Relaxed structures: Fd-3m Ge(100) on P4/nmm PbClF(001)

1 cell of Ge(100) on 1 of PbClF(001), with [01-1] along [100]; the film is strained by +2.2% and +2.2% in the plane and −2.0% along its normal. The learned potential PET-MAD placed the film on the substrate, for up to three pairs of terminations. DFT then relaxed up to 6 Å on each side of the interface, with the rest of the substrate held and the rest of the film rigid, and the same atoms of each slab alone.

The interface (Cl6F6Ge16H2Pb6), relaxed in r2SCAN+rVV10:
36
Lattice="4.0876 0 0 0 4.0876 0 0 0 57.6" pbc="T T F"
Cl 2.05 0.005 6.991
Pb 4.081 2.035 8.076
F 0.001 0.006 9.573
F 2.046 2.047 9.569
Pb 2.044 0.002 11.055
Cl 0 2.044 12.122
Cl 2.044 0 14.263
Pb 0 2.044 15.308
F 0 0 16.79
F 2.044 2.044 16.79
Pb 2.044 0 18.271
Cl 0 2.044 19.316
Cl 2.044 0 21.457
Pb 0 2.078 22.503
F 0 0.039 23.991
F 2.044 2.087 23.992
Pb 2.044 0.064 25.458
Cl 0 2.11 26.563
Ge 2.044 3.829 28.821
Ge 0 3.271 30.145
Ge 0.001 1.244 31.579
Ge 2.045 1.254 32.986
Ge 2.045 3.296 34.392
Ge 0.001 3.296 35.779
Ge 0.001 1.252 37.165
Ge 2.045 1.252 38.552
Ge 2.045 3.296 39.938
Ge 0.001 3.296 41.325
Ge 0.001 1.252 42.711
Ge 2.045 1.252 44.098
Ge 2.049 3.297 45.487
Ge 0.006 3.298 46.883
Ge 0.004 1.255 48.265
Ge 2.05 1.264 49.615
H 2.045 2.469 50.544
H 2.049 0.069 50.556

The strained slab of Fd-3m Ge(100) alone (Ge16H2), relaxed in r2SCAN+rVV10:
18
Lattice="4.0876 0 0 0 4.0876 0 0 0 35.84" pbc="T T F"
Ge 2.048 0.18 7.134
Ge 0.004 3.45 8.333
Ge 0.002 1.437 9.788
Ge 2.046 1.43 11.202
Ge 2.043 3.476 12.609
Ge 4.086 3.476 13.996
Ge 4.086 1.432 15.382
Ge 2.043 1.432 16.769
Ge 2.043 3.476 18.155
Ge 4.086 3.476 19.542
Ge 4.086 1.432 20.929
Ge 2.043 1.432 22.315
Ge 2.047 3.476 23.705
Ge 0.004 3.478 25.1
Ge 0.003 1.434 26.482
Ge 2.048 1.444 27.832
H 2.047 0.248 28.773
H 2.043 2.648 28.761
